Relaxed point defects in TaN (Amm2)

Each is one defect in a periodic cell, named by the atoms that it adds and removes. Nearby atoms may have rearranged, and its site needn't be the most stable one. Unless it was free, the lattice is the bulk crystal's, which may come from another functional.

One interstitial H atom (HN20Ta20), relaxed in r2SCAN with the lattice free:
41
Lattice="-5.8192 0.004 -5.1586 -11.6385 0.0001 0 -8.7289 7.4669 -7.7437" pbc="T T T"
Ta -17.483 7.463 -12.884
Ta -14.576 7.462 -12.883
N -23.309 7.457 -10.86
N -20.39 7.457 -10.86
N -17.483 7.454 -10.861
N -14.577 7.455 -10.861
Ta -18.938 5.938 -10.296
Ta -16.03 5.941 -10.298
Ta -13.122 5.941 -10.295
Ta -21.849 5.927 -10.25
N -20.396 5.705 -8.726
N -17.49 5.703 -8.739
N -14.57 5.703 -8.739
N -11.664 5.706 -8.725
Ta -18.942 4.448 -7.777
Ta -16.031 4.418 -7.791
Ta -13.119 4.449 -7.776
Ta -10.21 4.448 -7.767
H -16.029 6.251 -7.052
N -11.661 1.743 -6.152
N -8.753 1.741 -6.151
N -17.487 1.739 -6.149
N -14.58 1.741 -6.15
N -11.668 4.485 -6.05
N -8.752 4.486 -6.051
N -17.485 4.475 -6.042
N -14.576 4.474 -6.041
Ta -14.601 0.004 -5.15
Ta -11.641 0.005 -5.151
Ta -16.031 2.985 -5.189
Ta -13.121 2.993 -5.197
Ta -10.209 2.989 -5.198
Ta -7.3 2.992 -5.198
N -14.572 2.951 -3.469
N -11.662 2.953 -3.467
N -8.761 2.954 -3.467
N -5.847 2.952 -3.468
Ta -13.121 1.499 -2.55
Ta -10.211 1.497 -2.551
Ta -7.301 1.499 -2.554
Ta -4.391 1.503 -2.553
